Relaxed surfaces of NaLaTe2 (R-3m)

Miller indices refer to the conventional cell with roughly a = 4.6 Å, c = 22.2 Å. A slab's termination, or an adsorbate's site, needn't be the most stable one. Unless it was free, the lattice is the bulk crystal's, which may come from another functional.

A (10-14) slab (5 La, 5 Na and 10 Te atoms), relaxed in r2SCAN+rVV10:
20
Lattice="4.6173 0 0 0 9.1202 0 0 0 28.6538" pbc="T T F"
Te 0 4.446 7.713
Te 0 8.857 7.838
Na 2.309 2.168 7.897
La 2.309 6.575 7.993
Na 0 4.438 10.995
Te 2.309 2.153 11.107
Te 2.309 6.757 11.113
La 0 9.037 11.062
La 2.309 2.222 14.327
Na 2.309 6.783 14.327
Te 0 9.089 14.301
Te 0 4.476 14.353
Te 2.309 2.292 17.547
Te 2.309 6.808 17.541
La 0 4.528 17.591
Na 0 0.007 17.659
La 2.309 6.99 20.661
Na 2.309 2.277 20.757
Te 0 4.709 20.815
Te 0 -0.001 20.941

A (0001) slab (4 La, 4 Na and 8 Te atoms), relaxed in r2SCAN+rVV10:
16
Lattice="4.6173 0 0 0 7.9974 0 0 0 30.4389" pbc="T T F"
Na 0 0.038 8.335
Te 0 2.686 9.718
Te 2.309 6.642 9.666
La 2.309 1.357 11.526
La 0 5.305 11.511
Te 2.309 4.017 13.345
Te 0 7.977 13.332
Na 0 2.647 15.22
Na 2.309 6.683 15.219
Te 2.309 1.353 17.107
Te 0 5.313 17.094
La 2.309 4.025 18.928
La 0 7.973 18.913
Te 2.309 6.645 20.721
Te 0 2.688 20.773
Na 2.309 1.295 22.104

A (10-17) slab (12 La, 12 Na and 24 Te atoms), relaxed in r2SCAN+rVV10:
48
Lattice="9.2346 0 0 -2.3086 11.9082 0 0 0 30.548" pbc="T T F"
Na 6.925 11.467 8.096
Te -0.006 9.531 8.468
Te 4.625 9.528 8.47
La 2.306 7.443 9.244
La 6.93 7.416 9.296
Te 0.015 5.294 9.566
Te 4.604 5.313 9.572
Na 2.342 3.277 10.402
Na 6.892 3.278 10.394
Te 0 0.974 10.857
Te 4.618 0.965 10.915
La 0.025 10.697 11.47
La 4.592 10.695 11.471
Te 2.307 8.506 12.185
Te 6.927 8.534 12.209
Na -0.003 6.241 12.741
Na 4.62 6.244 12.741
Te 2.306 4.071 13.478
Te 6.929 4.067 13.461
La -0.002 1.879 14.006
La 4.619 1.872 14.007
Te -0.008 11.612 14.582
Te 4.625 11.611 14.584
Na 2.307 9.398 15.27
Na 6.928 9.4 15.278
Te 0.008 7.186 15.966
Te 4.609 7.188 15.964
La 2.31 5.011 16.542
La 6.924 5.018 16.541
Te 0.003 2.819 17.071
Te 4.614 2.823 17.087
Na 2.311 0.648 17.807
Na 6.923 0.645 17.807
Te 2.307 10.264 18.339
Te 6.927 10.292 18.363
La -0.025 8.101 19.078
La 4.643 8.104 19.077
Te 6.926 5.925 19.633
Te 2.309 5.916 19.691
Na -0.033 3.613 20.146
Na 4.651 3.612 20.154
Te 2.294 1.596 20.982
Te 6.94 1.577 20.976
La 2.304 11.382 21.252
La 6.928 11.355 21.304
Te 0.006 9.267 22.08
Te 4.61 9.27 22.078
Na 2.309 7.331 22.452

A (1 0 -1 10) slab (7 La, 7 Na and 14 Te atoms), relaxed in r2SCAN+rVV10:
28
Lattice="4.6173 0 0 0 15.2451 0 0 0 29.1707" pbc="T T F"
Te 0 2.461 7.886
La 2.309 0.556 8.948
Na 0 8.046 9.09
Te 0 13.714 9.638
Te 2.309 6.194 9.661
La 0 4.069 10.552
Na 2.309 11.961 10.817
Te 2.309 2.111 11.698
Te 0 9.713 11.657
La 2.309 7.582 12.604
Na 0 15.221 12.578
Te 0 5.561 13.506
Te 2.309 13.184 13.72
Na 2.309 3.496 14.585
La 0 11.119 14.585
Te 2.309 9.054 15.451
Te 0 1.431 15.665
Na 0 7.016 16.593
La 2.309 14.656 16.567
Te 2.309 4.881 17.473
Te 0 12.524 17.513
Na 2.309 10.276 18.353
La 0 2.923 18.619
Te 2.309 0.799 19.509
Te 0 8.523 19.533
Na 0 14.191 20.081
La 2.309 6.436 20.222
Te 0 4.531 21.284

A (0001) slab (6 La, 6 Na and 12 Te atoms), relaxed in r2SCAN+rVV10 with the first 10 atoms held:
24
Lattice="4.6173 0 0 0 7.9974 0 0 0 37.8383" pbc="T T F"
Na 0 2.666 15.219
Na 2.309 6.664 15.219
Te 2.309 1.333 17.101
Te 0 5.332 17.101
La 0 0 18.919
La 2.309 3.999 18.919
Te 0 2.666 20.738
Te 2.309 6.664 20.738
Na 2.309 1.333 22.619
Na 0 5.332 22.619
Na 0 0.04 8.337
Te 0 2.688 9.718
Te 2.309 6.644 9.666
La 2.309 1.357 11.529
La 0 5.307 11.512
Te 2.309 4.017 13.345
Te 0 7.977 13.332
Te 0 0.02 24.506
Te 2.309 3.98 24.493
La 0 2.69 26.326
La 2.309 6.64 26.31
Te 0 5.309 28.121
Te 2.309 1.353 28.173
Na 0 7.957 29.501
